Relaxed structures from a DFT study of S substituting for Co at the coincidence interface of Si-terminated CoSi2(111) with bcc Ta(110)

They can include metastable forms and reference structures, such as a clean host or a free molecule. Learned potentials proposed many of the starting structures, and made any amorphous part.

A periodic cell (Co39SSi80Ta64), relaxed in r2SCAN with the first 46 atoms held:
184
Lattice="-7.5171 6.51 0 -11.2757 -6.51 0 -0.9638 0.3663 21.6601" pbc="T T T"
Co -14.222 -3.535 0.444
Co -8.584 -0.28 0.444
Si -12.315 -4.67 0.644
Si -6.677 -1.415 0.644
Si -8.768 -4.629 0.677
Si -3.13 -1.374 0.677
Si -12.531 1.862 0.696
Si -6.893 5.117 0.696
Si -10.67 -1.389 0.8
Si -14.338 -1.29 0.833
Si -5.032 1.866 0.8
Si -8.7 1.965 0.833
Ta -9.664 -2.753 18.799
Ta -4.026 0.502 18.799
Ta -12.078 1.443 18.819
Ta -6.44 4.698 18.819
Ta -12.563 -4.245 18.931
Ta -6.924 -0.99 18.931
Ta -17.401 0.978 18.903
Ta -14.606 2.638 18.903
Ta -11.763 4.233 18.903
Ta -8.968 5.893 18.903
Ta -15.198 -3.142 18.991
Ta -12.2 -1.425 18.959
Ta -14.822 -0.315 18.952
Ta -9.559 0.113 18.991
Ta -6.562 1.83 18.959
Ta -9.183 2.94 18.952
Si -11.538 -5.493 20.914
Si -13.61 -2.161 20.919
Si -5.9 -2.238 20.914
Si -7.972 1.094 20.919
Si -15.421 1.192 20.938
Si -9.783 4.447 20.938
Si -9.727 -1.806 21.067
Si -11.273 0.977 21.098
Si -4.089 1.449 21.067
Si -5.635 4.232 21.098
Co -11.519 -3.186 21.329
Co -5.881 0.069 21.329
Co -7.893 -3.146 21.434
Co -13.409 0.112 21.387
Co -2.255 0.109 21.434
Co -7.771 3.367 21.387
Co -17.198 -0.037 21.517
Co -11.56 3.218 21.517
Si -10.671 -3.503 2.173
Si -6.949 -3.505 2.158
Si -16.322 -0.279 2.218
Si -1.314 -0.253 2.161
Si -12.575 -0.24 2.223
Si -5.033 -0.241 2.175
Si -10.7 2.994 2.212
Si -6.936 3.012 2.227
Si -14.58 -3.447 2.567
Si -8.958 -0.183 2.562
Co -6.987 -1.268 2.84
Co -8.819 -4.594 2.927
Co -12.619 -4.533 2.872
Co -3.194 -1.331 2.946
Co -6.971 5.171 2.948
Co -12.612 1.925 2.953
Co -10.788 -1.373 3.053
Co -14.457 -1.281 3.114
Co -5.13 1.889 3.058
Co -8.846 1.998 3.098
Si -10.722 -5.673 3.652
Si -8.826 -2.433 3.734
Si -5.11 -2.403 3.669
Si -3.197 0.816 3.773
Si -14.47 0.868 3.816
Si -10.774 0.867 3.828
Si -6.986 0.857 3.833
Si -8.84 4.141 3.823
Si -5.126 4.123 3.838
Si -12.615 -2.408 3.903
Si -12.607 -4.599 5.213
Si -8.791 -4.61 5.224
Si -6.977 -1.302 5.193
Si -10.755 -1.336 5.329
Si -3.224 -1.332 5.254
Si -12.632 1.881 5.278
Si -5.117 1.91 5.342
Si -6.971 5.152 5.269
Si -14.485 -1.338 5.397
Si -8.873 1.956 5.372
Co -10.707 -5.691 5.896
Co -5.149 -2.444 5.932
Co -8.796 -2.386 6.008
Co -10.756 0.796 6.122
Co -7.015 0.828 6.11
Co -3.174 0.852 6.082
Co -5.114 4.08 6.129
Co -14.488 0.832 6.154
Co -8.851 4.157 6.171
Co -12.607 -2.473 6.26
Si -10.625 -3.558 6.517
Si -5.102 -0.28 6.698
Si -10.787 3.009 6.71
Si -1.29 -0.199 6.796
Si -14.544 -3.517 6.928
Si -7.036 -3.52 6.851
Si -16.411 -0.228 6.859
Si -12.638 -0.237 6.945
Si -8.868 -0.247 6.9
Si -6.985 2.973 6.916
Si -10.845 -5.662 8.181
Si -5.245 -2.542 8.162
Si -8.905 -2.379 8.269
Si -3.227 0.899 8.343
Si -5.14 4.074 8.34
Si -7.007 0.75 8.358
Si -10.78 0.756 8.394
Si -14.585 0.884 8.429
Si -8.841 3.98 8.398
Si -12.913 -2.278 8.471
Co -11.01 -3.432 8.64
Co -5.03 -0.404 8.916
Co -10.824 2.951 8.931
Co -16.583 -0.095 9.229
Co -6.964 2.885 9.312
Co -14.637 -3.462 9.412
Co -7.172 -3.508 9.363
Co -8.896 -0.274 9.361
Co -12.666 -0.224 9.396
Si -9.305 -4.354 9.679
Si -10.775 -1.544 9.702
Si -5.096 1.571 9.771
Si -12.647 2.024 9.831
Si -9.011 1.998 9.786
Si -12.568 -4.371 9.851
Si -6.837 -1.278 9.88
Si -14.715 -1.138 9.877
Si -6.428 4.82 10.207
Si -11.69 4.53 10.278
S -9.084 5.619 10.332
Ta -10.984 -3.423 11.774
Ta -13.576 -2.308 11.828
Ta -8.389 -1.865 11.8
Ta -18.755 0.245 11.78
Ta -7.994 0.957 11.847
Ta -10.717 2.349 11.802
Ta -10.856 -0.489 11.927
Ta -5.405 -0.196 11.865
Ta -13.441 0.567 11.861
Ta -2.694 1.446 11.852
Ta -5.259 2.733 11.922
Ta -15.984 1.786 11.962
Ta -13.374 3.454 11.964
Ta -7.871 3.803 11.961
Ta -16.141 -1.008 12.073
Ta -10.364 5.106 12.243
Ta -12.485 -4.26 14.187
Ta -9.697 -2.637 14.214
Ta -12.256 -1.438 14.232
Ta -6.912 -1.007 14.237
Ta -9.449 0.204 14.245
Ta -17.44 0.999 14.222
Ta -12.029 1.403 14.237
Ta -6.641 1.817 14.241
Ta -15.051 -3.07 14.257
Ta -14.818 -0.223 14.31
Ta -4.055 0.622 14.252
Ta -14.637 2.639 14.27
Ta -9.232 3.029 14.27
Ta -6.384 4.641 14.294
Ta -8.917 5.933 14.32
Ta -11.869 4.246 14.351
Ta -11.115 -3.479 16.523
Ta -13.673 -2.262 16.605
Ta -8.279 -1.851 16.56
Ta -16.246 -1.053 16.585
Ta -10.861 -0.634 16.561
Ta -5.489 -0.225 16.55
Ta -18.822 0.195 16.56
Ta -13.447 0.567 16.573
Ta -8.05 0.987 16.587
Ta -2.621 1.418 16.55
Ta -16.033 1.806 16.557
Ta -10.621 2.222 16.573
Ta -5.22 2.61 16.575
Ta -13.221 3.436 16.573
Ta -7.812 3.822 16.569
Ta -10.385 5.073 16.582

A periodic cell (Co39SSi80Ta64), relaxed in r2SCAN with the first 46 atoms held:
184
Lattice="-7.5171 6.51 0 -11.2757 -6.51 0 -0.9638 0.3663 21.6601" pbc="T T T"
Co -14.222 -3.535 0.444
Co -8.584 -0.28 0.444
Si -12.315 -4.67 0.644
Si -6.677 -1.415 0.644
Si -8.768 -4.629 0.677
Si -3.13 -1.374 0.677
Si -12.531 1.862 0.696
Si -6.893 5.117 0.696
Si -10.67 -1.389 0.8
Si -14.338 -1.29 0.833
Si -5.032 1.866 0.8
Si -8.7 1.965 0.833
Ta -9.664 -2.753 18.799
Ta -4.026 0.502 18.799
Ta -12.078 1.443 18.819
Ta -6.44 4.698 18.819
Ta -12.563 -4.245 18.931
Ta -6.924 -0.99 18.931
Ta -17.401 0.978 18.903
Ta -14.606 2.638 18.903
Ta -11.763 4.233 18.903
Ta -8.968 5.893 18.903
Ta -15.198 -3.142 18.991
Ta -12.2 -1.425 18.959
Ta -14.822 -0.315 18.952
Ta -9.559 0.113 18.991
Ta -6.562 1.83 18.959
Ta -9.183 2.94 18.952
Si -11.538 -5.493 20.914
Si -13.61 -2.161 20.919
Si -5.9 -2.238 20.914
Si -7.972 1.094 20.919
Si -15.421 1.192 20.938
Si -9.783 4.447 20.938
Si -9.727 -1.806 21.067
Si -11.273 0.977 21.098
Si -4.089 1.449 21.067
Si -5.635 4.232 21.098
Co -11.519 -3.186 21.329
Co -5.881 0.069 21.329
Co -7.893 -3.146 21.434
Co -13.409 0.112 21.387
Co -2.255 0.109 21.434
Co -7.771 3.367 21.387
Co -17.198 -0.037 21.517
Co -11.56 3.218 21.517
Si -10.678 -3.49 2.179
Si -6.95 -3.503 2.167
Si -16.332 -0.266 2.218
Si -12.583 -0.233 2.231
Si -5.042 -0.234 2.173
Si -1.318 -0.241 2.163
Si -10.698 2.992 2.219
Si -6.948 3.024 2.229
Si -14.597 -3.435 2.565
Si -8.963 -0.179 2.563
Co -8.836 -4.584 2.935
Co -12.623 -4.518 2.859
Co -6.99 -1.261 2.85
Co -3.204 -1.323 2.931
Co -12.611 1.925 2.971
Co -6.977 5.188 2.95
Co -14.474 -1.269 3.117
Co -10.793 -1.349 3.071
Co -5.154 1.907 3.058
Co -8.843 1.986 3.117
Si -10.739 -5.664 3.696
Si -8.831 -2.429 3.729
Si -5.103 -2.405 3.69
Si -3.2 0.834 3.741
Si -14.482 0.884 3.819
Si -8.846 4.148 3.794
Si -12.629 -2.394 3.891
Si -10.772 0.883 3.869
Si -6.985 0.866 3.872
Si -5.141 4.143 3.856
Si -12.621 -4.579 5.199
Si -8.83 -4.617 5.236
Si -6.976 -1.315 5.188
Si -3.202 -1.337 5.225
Si -10.771 -1.296 5.347
Si -12.631 1.894 5.305
Si -5.13 1.973 5.333
Si -7.005 5.169 5.273
Si -14.515 -1.313 5.4
Si -8.855 1.954 5.387
Co -10.769 -5.702 5.984
Co -8.804 -2.38 5.996
Co -5.135 -2.449 5.97
Co -3.186 0.9 6.021
Co -14.518 0.856 6.148
Co -8.878 4.13 6.106
Co -12.618 -2.455 6.231
Co -10.733 0.845 6.221
Co -6.953 0.815 6.203
Co -5.144 4.122 6.171
Si -10.64 -3.536 6.505
Si -5.006 -0.282 6.523
Si -1.393 -0.201 6.842
Si -14.582 -3.48 6.906
Si -7.025 -3.495 6.857
Si -8.873 -0.253 6.866
Si -16.44 -0.206 6.898
Si -12.671 -0.23 6.915
Si -7.028 3.043 6.932
Si -10.79 3.076 6.86
Si -5.278 -2.413 8.243
Si -10.913 -5.681 8.267
Si -8.956 -2.336 8.266
Si -3.324 0.946 8.288
Si -8.991 4.244 8.306
Si -12.988 -2.319 8.431
Si -14.631 0.933 8.418
Si -10.937 1.008 8.431
Si -7.294 0.991 8.412
Si -5.245 4.162 8.454
Co -11.022 -3.42 8.623
Co -5.415 -0.158 8.645
Co -10.938 3.219 9.216
Co -12.71 -0.209 9.286
Co -1.53 -0.153 9.332
Co -16.566 -0.072 9.285
Co -7.113 3.02 9.329
Co -14.71 -3.432 9.425
Co -7.207 -3.437 9.377
Si -9.325 -4.343 9.663
Si -10.99 -1.608 9.735
Si -3.685 -1.027 9.666
Si -5.241 1.723 9.718
Si -12.597 -4.403 9.838
Si -14.692 -1.129 9.849
Si -12.707 1.975 9.839
Si -6.822 -1.267 9.893
Si -7.081 5.191 9.868
Si -9.06 2.994 10.317
S -9.62 0.346 10.378
Ta -10.991 -3.463 11.783
Ta -13.638 -2.361 11.836
Ta -8.328 -1.845 11.835
Ta -5.336 -0.195 11.792
Ta -18.861 0.283 11.803
Ta -7.882 1.066 11.83
Ta -2.693 1.32 11.806
Ta -13.233 3.493 11.833
Ta -16.285 -1.009 11.899
Ta -13.519 0.532 11.871
Ta -15.983 1.799 11.94
Ta -10.312 4.972 11.908
Ta -11.027 -0.65 12.031
Ta -10.714 2.142 11.965
Ta -5.148 2.687 11.975
Ta -7.668 3.941 12.121
Ta -12.492 -4.311 14.201
Ta -9.672 -2.652 14.211
Ta -6.854 -1.035 14.179
Ta -4.031 0.574 14.211
Ta -17.435 1.007 14.222
Ta -14.606 2.646 14.226
Ta -11.799 4.241 14.214
Ta -8.964 5.889 14.244
Ta -15.047 -3.085 14.265
Ta -12.31 -1.49 14.29
Ta -14.858 -0.227 14.259
Ta -9.422 0.191 14.289
Ta -12.052 1.373 14.26
Ta -6.612 1.8 14.26
Ta -9.217 3.012 14.309
Ta -6.345 4.677 14.329
Ta -11.106 -3.492 16.533
Ta -8.26 -1.847 16.541
Ta -5.475 -0.246 16.519
Ta -18.834 0.189 16.549
Ta -2.618 1.382 16.543
Ta -16.018 1.821 16.541
Ta -13.198 3.434 16.539
Ta -10.386 5.059 16.545
Ta -13.683 -2.287 16.604
Ta -16.243 -1.029 16.584
Ta -10.859 -0.651 16.581
Ta -13.452 0.563 16.556
Ta -8.036 0.985 16.605
Ta -10.615 2.205 16.577
Ta -5.213 2.603 16.578
Ta -7.816 3.82 16.579

A periodic cell (Co39SSi80Ta64), relaxed in r2SCAN with the first 46 atoms held:
184
Lattice="-7.5171 6.51 0 -11.2757 -6.51 0 -0.9638 0.3663 21.6601" pbc="T T T"
Co -14.222 -3.535 0.444
Co -8.584 -0.28 0.444
Si -12.315 -4.67 0.644
Si -6.677 -1.415 0.644
Si -8.768 -4.629 0.677
Si -3.13 -1.374 0.677
Si -12.531 1.862 0.696
Si -6.893 5.117 0.696
Si -10.67 -1.389 0.8
Si -14.338 -1.29 0.833
Si -5.032 1.866 0.8
Si -8.7 1.965 0.833
Ta -9.664 -2.753 18.799
Ta -4.026 0.502 18.799
Ta -12.078 1.443 18.819
Ta -6.44 4.698 18.819
Ta -12.563 -4.245 18.931
Ta -6.924 -0.99 18.931
Ta -17.401 0.978 18.903
Ta -14.606 2.638 18.903
Ta -11.763 4.233 18.903
Ta -8.968 5.893 18.903
Ta -15.198 -3.142 18.991
Ta -12.2 -1.425 18.959
Ta -14.822 -0.315 18.952
Ta -9.559 0.113 18.991
Ta -6.562 1.83 18.959
Ta -9.183 2.94 18.952
Si -11.538 -5.493 20.914
Si -13.61 -2.161 20.919
Si -5.9 -2.238 20.914
Si -7.972 1.094 20.919
Si -15.421 1.192 20.938
Si -9.783 4.447 20.938
Si -9.727 -1.806 21.067
Si -11.273 0.977 21.098
Si -4.089 1.449 21.067
Si -5.635 4.232 21.098
Co -11.519 -3.186 21.329
Co -5.881 0.069 21.329
Co -7.893 -3.146 21.434
Co -13.409 0.112 21.387
Co -2.255 0.109 21.434
Co -7.771 3.367 21.387
Co -17.198 -0.037 21.517
Co -11.56 3.218 21.517
Si -10.673 -3.491 2.179
Si -6.953 -3.493 2.168
Si -16.33 -0.262 2.219
Si -12.581 -0.233 2.23
Si -5.031 -0.237 2.175
Si -1.311 -0.243 2.163
Si -10.69 2.988 2.219
Si -6.937 3.024 2.219
Si -14.588 -3.435 2.567
Si -8.956 -0.183 2.566
Co -8.833 -4.581 2.94
Co -12.616 -4.52 2.863
Co -6.979 -1.253 2.87
Co -3.192 -1.33 2.939
Co -12.613 1.932 2.953
Co -6.973 5.184 2.955
Co -10.786 -1.353 3.061
Co -14.472 -1.267 3.119
Co -5.145 1.903 3.058
Co -8.824 1.984 3.11
Si -10.73 -5.662 3.702
Si -8.829 -2.423 3.748
Si -5.098 -2.407 3.695
Si -3.188 0.828 3.74
Si -14.478 0.892 3.819
Si -10.774 0.888 3.846
Si -8.838 4.14 3.813
Si -12.618 -2.39 3.885
Si -6.975 0.874 3.897
Si -5.132 4.141 3.851
Si -12.602 -4.569 5.206
Si -8.822 -4.593 5.248
Si -6.973 -1.299 5.216
Si -3.19 -1.347 5.239
Si -10.762 -1.287 5.34
Si -12.64 1.915 5.283
Si -5.102 1.969 5.327
Si -6.996 5.174 5.267
Si -14.497 -1.299 5.398
Si -8.865 1.95 5.382
Co -10.754 -5.698 5.99
Co -8.804 -2.356 6.025
Co -5.131 -2.436 5.971
Co -3.162 0.888 6.017
Co -10.76 0.871 6.148
Co -8.867 4.118 6.147
Co -12.607 -2.438 6.225
Co -14.503 0.87 6.153
Co -5.125 4.123 6.165
Co -6.954 0.854 6.263
Si -10.639 -3.525 6.539
Si -5.006 -0.284 6.546
Si -1.352 -0.229 6.84
Si -14.534 -3.472 6.898
Si -7.011 -3.472 6.868
Si -16.411 -0.184 6.895
Si -12.644 -0.209 6.922
Si -8.915 -0.225 6.892
Si -10.808 3.065 6.869
Si -7.013 3.067 6.882
Si -3.181 0.902 8.233
Si -10.883 -5.671 8.277
Si -5.275 -2.356 8.258
Si -8.926 -2.317 8.292
Si -12.894 -2.281 8.446
Si -10.871 0.907 8.406
Si -14.59 0.952 8.418
Si -7.322 0.984 8.446
Si -8.978 4.159 8.376
Si -5.167 4.226 8.416
Co -10.994 -3.426 8.67
Co -5.372 -0.086 8.676
Co -10.926 3.239 9.25
Co -12.675 -0.188 9.318
Co -16.53 -0.039 9.293
Co -14.659 -3.383 9.399
Co -7.143 -3.433 9.364
Co -1.478 -0.252 9.355
Co -9.041 -0.158 9.399
Si -9.27 -4.31 9.67
Si -10.834 -1.531 9.707
Si -3.665 -1.044 9.685
Si -12.57 -4.445 9.834
Si -6.947 -1.162 9.829
Si -12.667 1.979 9.827
Si -9.144 2.086 9.795
Si -7.007 5.11 9.758
Si -14.64 -1.084 9.865
Si -4.76 1.557 9.897
S -6.826 2.266 10.506
Ta -10.969 -3.459 11.776
Ta -13.592 -2.337 11.845
Ta -8.356 -1.915 11.805
Ta -5.414 -0.196 11.821
Ta -18.829 0.22 11.767
Ta -2.633 1.338 11.844
Ta -13.242 3.504 11.812
Ta -16.26 -1.055 11.885
Ta -13.451 0.543 11.878
Ta -15.962 1.736 11.936
Ta -10.694 2.242 11.894
Ta -10.898 -0.572 11.968
Ta -8.126 0.893 11.972
Ta -7.8 3.894 11.961
Ta -10.372 5.024 11.968
Ta -5.113 2.676 12.124
Ta -12.469 -4.316 14.193
Ta -9.681 -2.686 14.21
Ta -12.273 -1.466 14.236
Ta -6.879 -1.058 14.214
Ta -4.027 0.57 14.233
Ta -17.432 0.976 14.204
Ta -12.049 1.392 14.244
Ta -14.61 2.625 14.231
Ta -11.815 4.24 14.222
Ta -8.951 5.881 14.23
Ta -15.016 -3.065 14.308
Ta -14.847 -0.232 14.254
Ta -9.465 0.165 14.291
Ta -6.639 1.782 14.328
Ta -9.228 3.022 14.275
Ta -6.379 4.642 14.266
Ta -11.105 -3.504 16.524
Ta -8.266 -1.867 16.547
Ta -5.474 -0.247 16.539
Ta -18.831 0.174 16.536
Ta -16.024 1.8 16.538
Ta -13.204 3.43 16.536
Ta -10.384 5.058 16.539
Ta -13.667 -2.272 16.603
Ta -16.245 -1.046 16.569
Ta -10.87 -0.655 16.575
Ta -13.456 0.568 16.552
Ta -8.053 0.974 16.611
Ta -2.615 1.388 16.55
Ta -10.623 2.209 16.571
Ta -5.212 2.604 16.593
Ta -7.815 3.816 16.562

A periodic cell (Co39SSi80Ta64), relaxed in r2SCAN with the first 46 atoms held:
184
Lattice="-7.5171 6.51 0 -11.2757 -6.51 0 -0.9638 0.3663 21.6601" pbc="T T T"
Co -14.222 -3.535 0.444
Co -8.584 -0.28 0.444
Si -12.315 -4.67 0.644
Si -6.677 -1.415 0.644
Si -8.768 -4.629 0.677
Si -3.13 -1.374 0.677
Si -12.531 1.862 0.696
Si -6.893 5.117 0.696
Si -10.67 -1.389 0.8
Si -14.338 -1.29 0.833
Si -5.032 1.866 0.8
Si -8.7 1.965 0.833
Ta -9.664 -2.753 18.799
Ta -4.026 0.502 18.799
Ta -12.078 1.443 18.819
Ta -6.44 4.698 18.819
Ta -12.563 -4.245 18.931
Ta -6.924 -0.99 18.931
Ta -17.401 0.978 18.903
Ta -14.606 2.638 18.903
Ta -11.763 4.233 18.903
Ta -8.968 5.893 18.903
Ta -15.198 -3.142 18.991
Ta -12.2 -1.425 18.959
Ta -14.822 -0.315 18.952
Ta -9.559 0.113 18.991
Ta -6.562 1.83 18.959
Ta -9.183 2.94 18.952
Si -11.538 -5.493 20.914
Si -13.61 -2.161 20.919
Si -5.9 -2.238 20.914
Si -7.972 1.094 20.919
Si -15.421 1.192 20.938
Si -9.783 4.447 20.938
Si -9.727 -1.806 21.067
Si -11.273 0.977 21.098
Si -4.089 1.449 21.067
Si -5.635 4.232 21.098
Co -11.519 -3.186 21.329
Co -5.881 0.069 21.329
Co -7.893 -3.146 21.434
Co -13.409 0.112 21.387
Co -2.255 0.109 21.434
Co -7.771 3.367 21.387
Co -17.198 -0.037 21.517
Co -11.56 3.218 21.517
Si -10.691 -3.482 2.18
Si -6.968 -3.492 2.162
Si -16.348 -0.26 2.222
Si -12.592 -0.219 2.226
Si -5.05 -0.224 2.181
Si -1.329 -0.236 2.168
Si -10.716 3.013 2.208
Si -6.953 3.035 2.227
Si -14.598 -3.417 2.566
Si -8.97 -0.161 2.561
Co -8.852 -4.574 2.934
Co -12.636 -4.513 2.862
Co -6.998 -1.258 2.851
Co -3.214 -1.309 2.944
Co -12.628 1.948 2.952
Co -6.996 5.193 2.965
Co -14.481 -1.253 3.112
Co -10.802 -1.338 3.059
Co -5.15 1.919 3.054
Co -8.86 2.019 3.087
Si -10.753 -5.652 3.699
Si -8.848 -2.413 3.733
Si -5.12 -2.386 3.694
Si -3.214 0.845 3.76
Si -14.497 0.903 3.806
Si -10.789 0.902 3.841
Si -7.001 0.883 3.821
Si -8.871 4.161 3.835
Si -12.634 -2.383 3.884
Si -5.149 4.155 3.851
Si -12.641 -4.563 5.214
Si -8.854 -4.581 5.236
Si -7.004 -1.271 5.203
Si -10.795 -1.273 5.339
Si -3.241 -1.292 5.255
Si -12.664 1.938 5.265
Si -5.161 1.982 5.339
Si -7.032 5.172 5.296
Si -14.526 -1.29 5.388
Si -8.919 1.994 5.35
Co -10.786 -5.682 5.98
Co -5.153 -2.405 5.983
Co -8.847 -2.34 6.003
Co -14.525 0.884 6.125
Co -10.794 0.886 6.145
Co -7.064 0.889 6.098
Co -3.217 0.914 6.053
Co -12.647 -2.43 6.221
Co -8.926 4.144 6.179
Co -5.149 4.143 6.158
Si -10.673 -3.514 6.538
Si -5.128 -0.201 6.623
Si -7.065 -3.455 6.823
Si -10.821 3.055 6.84
Si -14.579 -3.442 6.915
Si -16.442 -0.182 6.866
Si -12.669 -0.209 6.913
Si -8.913 -0.195 6.878
Si -1.386 -0.192 6.866
Si -7.025 3.05 6.927
Si -5.304 -2.403 8.21
Si -10.867 -5.659 8.267
Si -8.934 -2.298 8.271
Si -3.243 0.994 8.288
Si -14.626 0.938 8.37
Si -10.818 0.896 8.376
Si -7.131 0.897 8.359
Si -8.867 4.16 8.416
Si -5.174 4.172 8.427
Si -12.895 -2.288 8.454
Co -10.982 -3.421 8.679
Co -5.217 -0.267 8.81
Co -16.5 -0.058 9.242
Co -7.144 -3.406 9.295
Co -12.628 -0.174 9.312
Co -1.427 -0.227 9.349
Co -6.985 3.001 9.347
Co -14.662 -3.396 9.441
Co -8.997 -0.131 9.382
Si -9.249 -4.313 9.664
Si -10.8 -1.517 9.691
Si -5.161 1.688 9.736
Si -12.557 -4.442 9.845
Si -3.458 -0.806 9.837
Si -12.803 1.951 9.755
Si -9.052 2.14 9.768
Si -6.955 5.196 9.846
Si -6.93 -1.163 9.85
Si -14.619 -1.074 9.853
S -11.349 3.603 10.497
Ta -10.952 -3.458 11.769
Ta -13.588 -2.346 11.835
Ta -8.313 -1.919 11.82
Ta -5.337 -0.232 11.82
Ta -18.827 0.231 11.824
Ta -7.907 0.915 11.789
Ta -2.657 1.37 11.847
Ta -16.25 -1.076 11.871
Ta -13.385 0.496 11.905
Ta -15.946 1.704 11.936
Ta -13.267 3.385 11.948
Ta -7.754 3.793 11.893
Ta -10.817 -0.628 11.978
Ta -5.199 2.66 11.99
Ta -10.437 2.121 12.074
Ta -10.262 5.064 12.133
Ta -12.465 -4.3 14.199
Ta -9.655 -2.692 14.211
Ta -12.246 -1.484 14.243
Ta -6.845 -1.073 14.213
Ta -14.829 -0.271 14.247
Ta -4.014 0.58 14.243
Ta -17.409 0.963 14.207
Ta -6.595 1.764 14.243
Ta -6.348 4.619 14.245
Ta -15.032 -3.092 14.267
Ta -9.388 0.146 14.264
Ta -12.005 1.35 14.29
Ta -14.598 2.587 14.257
Ta -9.152 3.003 14.315
Ta -11.781 4.218 14.321
Ta -8.896 5.896 14.289
Ta -11.098 -3.499 16.527
Ta -8.254 -1.871 16.545
Ta -5.461 -0.253 16.54
Ta -18.811 0.176 16.548
Ta -16.014 1.792 16.544
Ta -13.665 -2.282 16.598
Ta -16.233 -1.062 16.564
Ta -10.848 -0.661 16.572
Ta -13.444 0.544 16.564
Ta -8.021 0.963 16.599
Ta -2.607 1.393 16.558
Ta -10.595 2.194 16.589
Ta -5.205 2.593 16.57
Ta -13.193 3.412 16.558
Ta -7.788 3.808 16.565
Ta -10.365 5.054 16.573
